Relaxed structures from a DFT study of these cases:
- Ge on Ga's site near the interface of amorphous Al2O3 on amorphous InGaZnO4
- Ge on Ga's site with added H near the interface of amorphous Al2O3 on amorphous InGaZnO4

They can include metastable forms and reference structures, such as a clean host or a free molecule. Learned potentials proposed many of the starting structures, and made any amorphous part.

A periodic cell (Al52Ga19GeHIn20O158Zn20), relaxed in r2SCAN:
271
Lattice="11 0 0 0 11 0 0 0 25.6374" pbc="T T T"
O 7.592 9.48 0.22
O 0.289 9.91 0.24
Ga 8.319 3.752 0.315
In 2.586 3.944 0.496
Zn 6.957 0.249 0.676
Zn 3.557 0.534 0.665
O 5.727 7.191 0.676
Ga 5.707 5.298 1.075
O 8.985 5.324 1.113
In 3.589 7.508 1.078
O 1.401 7.715 1.139
In 9.425 9.082 1.054
O 5.848 3.22 1.171
In 10.964 6.136 1.173
O 3.852 5.383 1.316
O 3.094 2.193 1.638
O 9.1 2.654 1.604
Zn 0.004 2.881 1.64
O 3.355 9.808 1.586
O 0.42 0.957 1.743
Zn 1.478 9.643 1.84
O 0.946 4.46 2.183
O 5.835 0.277 2.347
O 9.659 7.543 2.54
O 8.807 10.596 2.462
Ga 5.8 2.109 2.568
O 6.399 5.539 2.864
Zn 8.463 5.808 2.972
Ga 10.379 0.296 3.094
O 4.3 7.691 3.086
Ga 2.847 2.017 3.434
Zn 8.867 2.864 3.503
O 0.413 9.722 3.497
In 4.286 9.871 3.478
O 1.055 6.696 3.713
O 7.167 2.089 3.81
O 4.6 2.672 3.892
Zn 4.982 4.686 3.964
Ga 1.334 4.85 3.982
Ga 10.756 7.976 3.973
O 2.923 0.351 4.149
In 7.391 10.92 4.121
O 9.377 4.53 4.263
Zn 2.881 7.096 4.264
In 6.047 7.311 4.264
O 1.627 2.982 4.363
O 10.104 1.457 4.495
O 6.043 9.378 4.45
O 3.202 5.164 4.572
O 7.942 6.856 4.968
Zn 1.612 10.203 5.032
O 2.942 8.821 5.108
Ga 5.723 2.421 5.501
O 6.175 4.231 5.521
O 8.773 10.057 5.474
Zn 0.128 2.93 5.674
O 10.659 8.108 5.779
O 6.638 0.917 5.944
O 0.849 4.885 5.906
In 8.294 4.947 5.967
O 5.05 6.808 6.077
In 2.794 4.042 6.407
In 9.76 0.54 6.504
In 8.661 8.207 6.54
O 4.163 2.337 6.602
Zn 0.276 6.505 6.745
O 0.811 10.737 6.714
In 3.881 8.286 6.893
O 9.725 2.627 7.049
Zn 2.743 0.932 7.102
O 1.503 2.514 7.19
O 4.183 10.407 7.23
Zn 5.645 5.358 7.306
O 9.386 6.281 7.384
O 1.725 7.641 7.604
In 6.392 10.809 7.64
O 7.044 8.786 7.718
O 7.425 4.378 7.784
Ga 0.8 9.267 7.859
O 4.005 4.504 8.058
O 8.446 0.4 8.173
In 8.065 2.524 8.559
Ga 4.426 2.686 8.58
O 6.065 1.826 8.708
O 10.143 9.06 8.682
In 0.223 3.031 8.804
Zn 8.503 5.488 9.019
O 4.213 8.315 8.975
O 3.333 1.139 9.11
Ga 3.913 10.227 9.119
O 5.943 6.103 9.171
O 2.027 9.751 9.231
O 10.953 1.102 9.531
Zn 2.244 7.642 9.562
In 6.31 8.124 9.565
O 9.415 3.796 9.682
O 5.737 10.309 9.745
O 1.637 3.984 9.987
In 9.367 10.934 10.047
Zn 1.624 0.432 10.161
Ga 4.698 5.301 10.247
O 8.286 7.041 10.214
Ga 9.941 7.916 10.173
O 4.514 3.446 10.384
O 0.484 6.988 10.443
Zn 6.101 1.092 10.623
O 8.032 1.49 10.62
O 3.28 6.535 10.764
Ga 2.846 3.091 11.165
O 9.455 9.323 11.343
H 0.829 10.131 11.35
In 1.072 5.313 11.616
O 2.159 1.489 11.664
In 9.131 2.848 11.771
O 5.462 5.986 11.888
O 3.317 9.157 11.901
Zn 7.504 6.283 11.963
Ge 4.226 7.484 12.03
O 5.748 8.503 12.088
O 5.153 1.114 12.286
O 10.943 3.617 12.314
O 8.121 4.563 12.431
O 2.789 4.332 12.491
Ga 1.617 9.511 12.577
O 10.071 1.064 12.776
Zn 4.718 10.295 12.785
Ga 0.882 1.42 12.98
Ga 9.612 8.943 13.161
O 8.196 7.71 13.276
O 0.408 8.306 13.344
Zn 4.263 4.991 13.502
O 3.568 7 13.537
O 0.478 5.665 13.631
Ga 5.869 2.056 13.669
O 7.731 2.201 13.763
O 1.565 10.863 13.813
Ga 6.614 8.421 13.858
O 5.804 3.873 13.956
Al 0.045 4.032 14.126
Al 7.705 4.07 14.076
O 6.238 10.188 14.137
O 0.996 2.555 14.357
Al 0.646 7.06 14.617
O 9.476 9.935 14.682
In 9.286 1.081 14.803
O 9.409 3.788 14.866
O 7.449 5.565 15.087
O 3.292 9.254 15.051
Al 3.673 7.539 15.327
O 5.746 7.591 15.311
O 5.301 1.466 15.374
O 4.13 5.692 15.526
Al 2.05 10.4 15.474
O 10.23 7.259 15.629
O 1.991 6.799 15.667
Al 6.176 10.957 15.722
O 3.067 3.406 15.849
Al 5.825 5.702 15.915
Al 8.673 6.493 16.041
Al 1.429 2.498 16.088
O 0.661 4.282 16.08
Al 2.458 5.074 16.107
O 7.816 0.361 16.241
Al 9.875 8.982 16.186
O 2.255 0.945 16.276
O 0.591 9.624 16.283
Al 4.599 2.776 16.422
O 8.199 8.224 16.386
O 10.544 1.875 16.488
Al 9.829 3.581 16.685
O 5.782 4.074 16.797
O 5.585 9.759 16.856
Al 6.543 8.215 16.981
O 8.951 5.165 17.215
O 8.106 2.832 17.281
O 3.959 7.678 17.336
O 6.647 6.376 17.439
Al 7.302 4.344 17.651
Al 7.904 1.179 17.801
O 2.796 10.193 17.781
O 4.309 1.934 17.93
O 2.504 5.236 17.873
Al 4.226 9.312 17.871
O 1.562 2.569 18.046
Al 1.067 9.605 18
Al 2.663 1.04 18.124
Al 2.745 6.892 18.367
O 10.165 9.105 18.391
O 10.351 3.521 18.51
Al 10.901 1.783 18.62
Al 1.161 4.302 18.648
O 1.379 7.975 18.559
O 6.498 0.554 18.67
O 0.861 0.188 18.808
O 9.333 0.819 18.759
O 6.777 8.502 18.755
O 0.135 5.758 18.897
Al 9.478 5.062 19.22
Al 7.228 6.791 19.189
Al 10.718 7.452 19.248
O 7.498 4.754 19.366
O 8.969 6.858 19.354
Al 5.123 1.529 19.482
Al 9.502 10.283 19.606
O 4.587 9.35 19.665
Al 6.403 9.981 19.807
O 3.346 0.912 19.904
O 3.468 6.746 19.973
O 0.464 1.904 20.431
O 1.889 4.237 20.351
O 5.967 6.396 20.386
O 6 2.816 20.463
O 8.027 10.174 20.507
Al 0.997 0.187 20.688
Al 6.172 4.631 20.808
Al 4.864 7.775 20.766
O 5.587 0.367 20.895
O 9.79 4.716 20.946
O 2.103 9.76 20.857
Al 3.778 10.492 20.947
O 0.135 7.494 20.983
O 10.48 10.319 21.037
Al 2.958 5.47 21.072
Al 1.302 2.986 21.475
O 6.224 8.788 21.492
O 4.389 4.576 21.653
Al 6.615 1.67 21.823
Al 0.067 5.797 21.801
Al 1.69 8.175 21.77
O 3.629 8.227 22.03
Al 7.621 9.625 22.139
O 1.828 6.275 22.164
O 8.284 2.344 22.253
O 7.211 4.854 22.318
Al 8.899 4.194 22.396
O 1.003 0.466 22.512
O 2.699 2.452 22.506
O 0.435 3.958 22.639
Al 10.629 10.232 22.844
O 3.883 10.931 22.764
Al 4.151 3.364 22.923
O 7.014 0.108 23.019
O 9.087 9.079 22.989
O 5.625 2.401 23.133
O 9.806 5.947 23.088
Al 2.472 0.843 23.297
O 0.786 8.856 23.274
O 5.048 6.436 23.641
Al 6.603 5.758 23.723
Al 4.163 7.903 23.652
Al 5.368 10.825 23.742
Al 9.298 7.465 23.767
Al 8.713 1.714 23.872
O 10.015 0.528 24.179
O 9.326 3.543 24.215
O 7.602 7.167 24.203
Al 0.115 3.929 24.334
O 5.371 9.124 24.267
O 4.071 3.474 24.69
O 2.84 8.042 24.775
O 2.151 0.524 24.959
Al 5.725 2.64 25.024
Al 1.057 8.392 25.014
O 6.717 4.609 25.111
O 5.21 0.807 25.23
O 7.515 1.95 25.185
O 1.007 5.145 25.219
O 10.284 7.66 25.234
Al 6.573 8.22 25.209
O 0.599 2.571 25.349
Al 0.448 0.738 25.499

A periodic cell (Al52Ga19GeHIn20O158Zn20, charge +2), relaxed in r2SCAN:
271
Lattice="11 0 0 0 11 0 0 0 25.6374" pbc="T T T"
O 7.566 9.478 0.223
O 0.263 9.909 0.24
Ga 8.297 3.76 0.304
In 2.575 3.963 0.468
Zn 3.529 0.548 0.649
Zn 6.937 0.253 0.653
O 5.692 7.192 0.655
In 9.4 9.084 1.049
Ga 5.692 5.304 1.055
O 8.956 5.341 1.099
In 10.933 6.141 1.148
In 3.563 7.506 1.071
O 5.849 3.227 1.159
O 1.377 7.716 1.151
O 3.839 5.381 1.325
O 3.076 2.215 1.608
O 9.096 2.668 1.591
Zn 0.005 2.897 1.624
O 3.329 9.826 1.579
O 0.414 0.967 1.736
Zn 1.455 9.649 1.831
O 0.919 4.495 2.179
O 5.838 0.282 2.351
O 8.794 10.598 2.465
Ga 5.809 2.119 2.553
O 9.647 7.567 2.563
O 6.391 5.559 2.845
Zn 8.458 5.823 2.956
Ga 10.36 0.317 3.073
O 4.274 7.713 3.079
Ga 2.858 2.062 3.401
In 4.295 9.894 3.442
Zn 8.854 2.894 3.479
O 0.41 9.755 3.522
O 7.163 2.103 3.811
O 1.023 6.725 3.794
O 4.605 2.709 3.862
Zn 4.96 4.708 3.927
Ga 1.324 4.872 3.966
Ga 10.753 8.027 3.976
O 2.984 0.412 4.149
In 7.373 10.918 4.107
In 6.027 7.311 4.224
O 1.629 3.005 4.339
O 9.369 4.551 4.257
Zn 2.861 7.133 4.268
O 10.092 1.474 4.482
O 6.02 9.38 4.47
O 3.187 5.198 4.562
O 7.925 6.871 4.948
Zn 1.654 10.33 4.99
O 2.905 8.866 5.103
Ga 5.738 2.453 5.465
O 6.163 4.267 5.496
O 8.76 10.044 5.471
Zn 0.132 2.925 5.636
O 10.631 8.122 5.839
O 6.631 0.935 5.931
O 0.844 4.867 5.908
In 8.251 4.945 5.94
O 5.063 6.831 6.071
In 2.806 4.07 6.383
In 9.715 0.586 6.464
In 8.521 8.203 6.52
O 4.184 2.398 6.581
O 0.762 10.728 6.683
Zn 0.187 6.397 6.759
In 3.926 8.357 6.835
Zn 2.78 0.992 7.03
O 9.711 2.675 7.018
O 1.504 2.523 7.16
O 4.117 10.471 7.227
Zn 5.631 5.395 7.322
Ga 0.462 9.036 7.348
O 9.323 6.314 7.375
O 1.681 7.679 7.596
In 6.379 10.87 7.642
O 6.949 8.823 7.716
O 7.396 4.413 7.771
O 8.437 0.43 8.145
O 3.982 4.553 8.07
In 8.078 2.569 8.535
Ga 4.412 2.751 8.569
O 10.097 9.052 8.601
O 6.066 1.917 8.685
In 0.202 3.108 8.75
O 4.172 8.366 8.902
Zn 8.429 5.531 9.038
O 3.33 1.207 9.054
Ga 3.939 10.293 9.117
O 5.968 6.093 9.24
O 10.94 1.168 9.486
Zn 2.239 7.599 9.481
In 6.268 8.146 9.571
O 9.405 3.846 9.659
O 5.72 10.412 9.724
O 2.206 9.815 9.87
Zn 1.658 0.703 10.019
O 1.601 4.002 10.004
In 9.402 10.932 9.982
Ga 9.993 7.915 10.112
O 8.322 7.099 10.223
Ga 4.701 5.292 10.28
O 4.469 3.451 10.418
O 0.51 6.951 10.381
Zn 6.119 1.23 10.562
O 8.075 1.488 10.58
O 3.332 6.579 10.732
H 2.588 9.603 10.799
Ga 2.782 3.133 11.204
O 9.838 9.38 11.296
In 0.983 5.336 11.642
O 2.175 1.485 11.686
In 9.141 2.839 11.745
O 5.832 8.406 11.699
O 5.398 5.916 12.035
Zn 7.551 6.367 12.003
Ge 4.314 7.458 11.994
O 3.437 9.241 11.959
O 5.279 1.078 12.257
O 10.917 3.623 12.306
O 8.1 4.578 12.393
O 2.727 4.392 12.521
Zn 5.221 10.176 12.454
O 10.118 0.995 12.764
Ga 0.94 1.254 13.022
Ga 9.864 9.011 13.109
O 8.356 7.804 13.198
Ga 2.277 9.064 13.398
Zn 4.29 4.869 13.466
O 3.421 7.261 13.491
O 0.561 8.252 13.495
Ga 5.923 2.014 13.666
O 7.777 2.176 13.704
O 0.353 5.643 13.676
O 1.587 10.745 13.883
O 5.844 3.824 14.005
Al 7.738 4.062 14.041
Al 0.028 3.968 14.111
O 6.326 10.08 14.15
O 0.98 2.483 14.339
Ga 7.134 8.456 14.364
O 9.466 9.898 14.662
In 9.305 1.066 14.78
Al 0.542 6.962 14.751
O 9.396 3.72 14.87
O 7.48 5.59 15.027
O 3.133 9.178 15.101
O 5.711 7.552 15.314
O 5.321 1.43 15.359
O 4.136 5.658 15.39
Al 3.698 7.469 15.35
Al 1.998 10.444 15.633
O 1.991 6.748 15.678
Al 6.174 10.924 15.716
O 3.08 3.387 15.816
Al 5.843 5.644 15.832
O 10.157 7.253 15.811
Al 1.417 2.501 16.077
O 0.665 4.252 16.052
Al 2.457 5.029 16.085
O 7.828 0.29 16.231
Al 8.581 6.455 16.168
O 8.02 8.288 16.18
Al 9.838 9.017 16.223
O 2.293 0.998 16.297
O 0.523 9.671 16.326
Al 4.6 2.742 16.403
O 10.547 1.836 16.486
Al 9.8 3.515 16.686
O 5.766 4.074 16.781
O 5.503 9.74 16.827
Al 6.395 8.161 17.009
O 8.921 5.071 17.219
O 8.071 2.756 17.272
O 3.984 7.647 17.332
O 6.742 6.359 17.368
Al 7.278 4.255 17.672
O 2.738 10.162 17.68
Al 7.892 1.108 17.798
O 4.317 1.926 17.925
O 2.518 5.203 17.852
Al 4.176 9.307 17.892
Al 1.017 9.587 18.033
Al 2.658 1.057 18.139
O 1.552 2.564 18.05
Al 2.729 6.858 18.36
O 10.106 9.08 18.36
O 10.328 3.48 18.504
O 1.359 7.949 18.528
Al 10.888 1.758 18.633
Al 1.163 4.278 18.646
O 6.476 0.492 18.651
O 6.751 8.462 18.732
O 0.859 0.173 18.814
O 9.324 0.78 18.757
O 0.126 5.723 18.855
Al 9.472 5.017 19.203
Al 7.216 6.746 19.187
Al 10.704 7.407 19.221
O 8.957 6.824 19.273
O 7.469 4.731 19.361
Al 5.122 1.494 19.477
Al 9.471 10.253 19.615
O 4.552 9.323 19.652
Al 6.376 9.943 19.815
O 3.345 0.87 19.875
O 3.438 6.73 19.968
O 1.868 4.227 20.347
O 0.449 1.888 20.431
O 5.933 6.367 20.354
O 5.991 2.785 20.45
O 8 10.135 20.503
Al 0.969 0.17 20.698
Al 6.138 4.602 20.808
Al 4.836 7.743 20.772
O 2.074 9.742 20.834
O 5.569 0.335 20.886
O 9.766 4.715 20.933
O 0.112 7.469 20.952
O 10.46 10.291 21.031
Al 3.756 10.462 20.957
Al 2.934 5.456 21.077
Al 1.278 2.978 21.474
O 6.202 8.759 21.465
O 4.368 4.553 21.637
Al 6.602 1.645 21.823
Al 0.045 5.784 21.803
Al 1.659 8.162 21.764
O 3.603 8.236 22.019
Al 7.589 9.603 22.144
O 8.267 2.335 22.248
O 1.806 6.272 22.161
O 7.185 4.848 22.303
Al 8.873 4.19 22.387
O 0.978 0.446 22.509
O 2.673 2.44 22.497
O 0.411 3.96 22.627
Al 10.598 10.219 22.847
O 3.856 10.926 22.758
Al 4.131 3.345 22.912
O 6.984 0.091 23.007
O 9.061 9.071 22.988
O 5.603 2.381 23.122
O 9.78 5.943 23.08
Al 2.445 0.835 23.293
O 0.755 8.839 23.265
O 5.02 6.437 23.598
Al 4.136 7.905 23.646
Al 6.576 5.76 23.704
Al 5.341 10.829 23.74
Al 9.273 7.458 23.766
Al 8.706 1.721 23.871
O 9.995 0.523 24.176
O 9.306 3.545 24.207
O 7.573 7.168 24.191
Al 0.094 3.93 24.325
O 5.348 9.124 24.253
O 4.061 3.479 24.675
O 2.814 8.039 24.773
O 2.125 0.516 24.952
Al 5.712 2.643 25.012
Al 1.034 8.392 25.01
O 6.696 4.613 25.092
O 5.19 0.81 25.23
O 7.499 1.949 25.176
O 0.989 5.149 25.204
O 10.26 7.658 25.233
Al 6.55 8.223 25.199
O 0.58 2.573 25.337
Al 0.425 0.74 25.491

A periodic cell (Al52Ga19GeHIn20O158Zn20), relaxed in r2SCAN:
271
Lattice="11 0 0 0 11 0 0 0 25.6374" pbc="T T T"
O 7.577 9.489 0.19
O 0.278 9.913 0.213
Ga 8.3 3.752 0.309
In 2.562 3.934 0.493
Zn 6.978 0.262 0.694
Zn 3.558 0.537 0.662
O 5.713 7.182 0.651
In 3.576 7.509 1.042
In 9.41 9.092 1.02
Ga 5.68 5.289 1.065
O 8.978 5.314 1.106
O 1.391 7.724 1.123
O 5.828 3.216 1.16
In 10.958 6.138 1.191
O 3.826 5.383 1.292
O 3.074 2.186 1.635
O 9.064 2.642 1.598
Zn 10.963 2.871 1.626
O 3.332 9.807 1.559
O 0.389 0.951 1.726
Zn 1.456 9.657 1.826
O 0.928 4.425 2.166
O 5.802 0.276 2.334
O 8.752 10.618 2.412
O 9.609 7.553 2.493
Ga 5.76 2.109 2.558
O 6.361 5.522 2.85
Zn 8.427 5.807 2.955
O 4.276 7.68 3.046
Ga 10.327 0.296 3.069
Ga 2.807 2.004 3.427
Zn 8.829 2.855 3.499
O 0.358 9.72 3.461
In 4.235 9.863 3.457
O 0.97 6.654 3.627
O 7.126 2.086 3.803
O 4.558 2.663 3.879
Ga 10.705 7.969 3.925
Zn 4.932 4.683 3.958
Ga 1.262 4.819 3.974
O 2.863 0.334 4.135
Zn 2.805 7.062 4.13
In 7.339 10.91 4.1
O 9.35 4.522 4.244
In 6.007 7.297 4.244
O 1.588 2.96 4.368
O 5.985 9.368 4.435
O 10.066 1.445 4.48
O 3.138 5.155 4.535
O 7.916 6.844 4.908
O 2.835 8.788 4.989
Zn 1.53 10.198 5.024
O 8.752 10.044 5.409
Ga 5.688 2.408 5.484
O 6.129 4.221 5.504
Zn 0.085 2.899 5.678
O 10.612 8.072 5.718
O 6.591 0.893 5.924
O 0.792 4.873 5.891
In 8.255 4.95 5.939
O 5.016 6.774 6.041
In 2.741 4.014 6.371
In 9.714 0.503 6.493
In 8.638 8.199 6.479
O 4.128 2.32 6.573
Zn 0.217 6.499 6.735
In 3.766 8.261 6.748
O 0.761 10.699 6.728
Zn 2.72 0.917 7.067
O 9.704 2.57 7.054
O 1.465 2.488 7.181
O 4.076 10.385 7.19
Zn 5.579 5.287 7.282
O 9.32 6.288 7.368
O 1.629 7.646 7.583
O 6.983 8.778 7.593
In 6.3 10.807 7.624
O 7.42 4.339 7.739
Ga 0.764 9.274 7.935
O 3.923 4.47 8.027
O 8.386 0.358 8.156
In 8.041 2.495 8.536
Ga 4.365 2.678 8.57
O 6.025 1.833 8.678
O 10.07 9.041 8.66
In 0.203 3.003 8.815
O 4.084 8.228 8.764
Zn 8.457 5.46 9.018
O 3.304 1.113 9.078
Ga 3.836 10.128 9.098
O 5.916 5.933 9.169
In 6.248 7.986 9.328
O 1.944 9.718 9.361
O 10.938 1.065 9.546
Zn 2.248 7.508 9.516
O 9.384 3.769 9.662
O 5.65 10.275 9.684
O 1.633 3.9 10.015
In 9.34 10.89 10.019
Zn 1.661 0.496 10.105
O 8.249 7.05 10.205
Ga 9.938 7.87 10.152
Ga 4.647 5.266 10.313
O 4.474 3.403 10.391
O 0.448 6.892 10.361
Zn 6.068 1.095 10.552
O 8.026 1.456 10.61
H 5.029 7.936 10.628
O 3.182 6.413 10.812
Ga 2.821 3.025 11.203
O 9.74 9.329 11.341
In 1.158 5.33 11.616
O 2.163 1.398 11.691
In 9.136 2.837 11.75
O 3.476 9.302 11.864
O 5.408 5.912 12.003
Zn 7.538 6.361 12.033
Ge 4.376 7.522 11.99
O 5.279 1.099 12.291
O 10.918 3.661 12.275
O 8.102 4.575 12.415
O 2.793 4.236 12.561
O 5.871 8.426 12.58
Zn 5.11 10.242 12.664
O 10.108 1.026 12.769
Ga 0.925 1.263 13.031
Ga 9.842 8.956 13.154
O 8.404 7.722 13.336
Ga 2.313 9.106 13.294
Zn 4.343 4.852 13.445
O 3.37 7.29 13.45
O 0.597 8.276 13.433
Ga 5.977 1.984 13.712
O 0.534 5.63 13.654
O 7.827 2.197 13.78
O 1.58 10.755 13.878
O 5.869 3.797 14.006
Al 0.044 3.997 14.058
Al 7.739 4.078 14.069
Ga 6.886 8.47 14.113
O 0.965 2.505 14.346
O 6.467 10.264 14.265
Al 0.65 6.992 14.675
O 9.539 9.925 14.675
In 9.332 1.049 14.809
O 9.433 3.853 14.873
O 7.448 5.592 15.072
O 3.171 9.224 15.055
Al 3.708 7.507 15.318
O 5.381 1.469 15.437
O 4.156 5.69 15.355
O 5.736 7.606 15.393
Al 2.003 10.449 15.61
O 2.026 6.788 15.701
O 10.257 7.263 15.705
O 3.094 3.408 15.828
Al 6.272 10.987 15.834
Al 5.831 5.722 15.903
Al 8.688 6.487 16.028
Al 1.425 2.53 16.081
O 0.694 4.281 16.098
Al 2.478 5.06 16.079
Al 9.867 8.999 16.191
O 7.929 0.335 16.335
O 2.275 1.006 16.3
O 8.159 8.238 16.316
Al 4.624 2.786 16.422
O 0.55 9.671 16.352
O 10.551 1.892 16.5
Al 9.835 3.597 16.681
O 5.761 4.12 16.811
O 5.573 9.768 16.888
Al 6.523 8.204 17.021
O 8.954 5.178 17.218
O 8.095 2.858 17.284
O 3.96 7.679 17.322
O 6.664 6.371 17.461
Al 7.295 4.375 17.659
O 2.774 10.191 17.704
Al 7.947 1.218 17.851
O 4.316 1.959 17.939
O 2.545 5.231 17.852
Al 4.208 9.316 17.884
Al 2.669 1.073 18.139
O 1.571 2.59 18.064
Al 1.043 9.614 18.055
Al 2.741 6.89 18.354
O 10.159 9.115 18.438
O 10.355 3.536 18.509
Al 10.919 1.809 18.644
Al 1.177 4.321 18.628
O 1.385 7.982 18.572
O 6.513 0.571 18.667
O 0.886 0.211 18.826
O 9.358 0.857 18.821
O 6.798 8.503 18.773
O 0.149 5.772 18.878
Al 9.493 5.064 19.221
Al 7.241 6.785 19.211
Al 10.718 7.455 19.26
O 7.506 4.759 19.378
O 8.979 6.856 19.363
Al 5.132 1.536 19.481
Al 9.497 10.302 19.636
O 4.58 9.353 19.657
Al 6.404 9.988 19.813
O 3.359 0.902 19.891
O 3.475 6.753 19.959
O 1.889 4.261 20.342
O 0.474 1.921 20.449
O 5.967 6.399 20.392
O 6.004 2.817 20.463
O 8.021 10.193 20.522
Al 0.995 0.203 20.71
Al 6.171 4.63 20.809
Al 4.865 7.777 20.762
O 2.097 9.77 20.849
O 5.585 0.367 20.889
O 9.806 4.713 20.945
O 0.136 7.492 20.989
Al 3.779 10.491 20.955
Al 2.965 5.483 21.066
O 10.482 10.33 21.054
Al 1.312 3.014 21.474
O 6.22 8.796 21.482
O 4.389 4.576 21.642
Al 6.613 1.67 21.825
Al 0.079 5.796 21.813
Al 1.686 8.184 21.771
O 3.629 8.251 22.015
Al 7.612 9.63 22.148
O 8.28 2.347 22.244
O 1.842 6.291 22.164
O 7.209 4.857 22.314
Al 8.895 4.203 22.389
O 1.005 0.467 22.527
O 2.703 2.455 22.491
O 0.459 3.986 22.645
O 3.881 10.941 22.764
Al 4.148 3.371 22.918
Al 10.624 10.236 22.858
O 7.002 0.112 23.018
O 9.08 9.081 22.989
O 5.621 2.409 23.127
O 9.799 5.947 23.081
Al 2.474 0.857 23.302
O 0.78 8.858 23.267
O 5.037 6.436 23.607
Al 4.154 7.904 23.636
Al 6.593 5.759 23.717
Al 5.362 10.827 23.749
Al 9.288 7.463 23.761
Al 8.71 1.726 23.867
O 10.004 0.534 24.173
O 9.321 3.549 24.202
O 7.59 7.168 24.191
Al 0.105 3.946 24.335
O 5.359 9.121 24.255
O 4.056 3.471 24.683
O 2.826 8.037 24.749
O 2.149 0.539 24.96
Al 5.713 2.639 25.018
Al 1.044 8.387 25.004
O 6.7 4.608 25.101
O 5.206 0.812 25.228
O 7.508 1.957 25.174
O 0.993 5.16 25.222
O 10.275 7.657 25.221
Al 6.562 8.22 25.198
O 0.587 2.578 25.337
Al 0.442 0.744 25.489
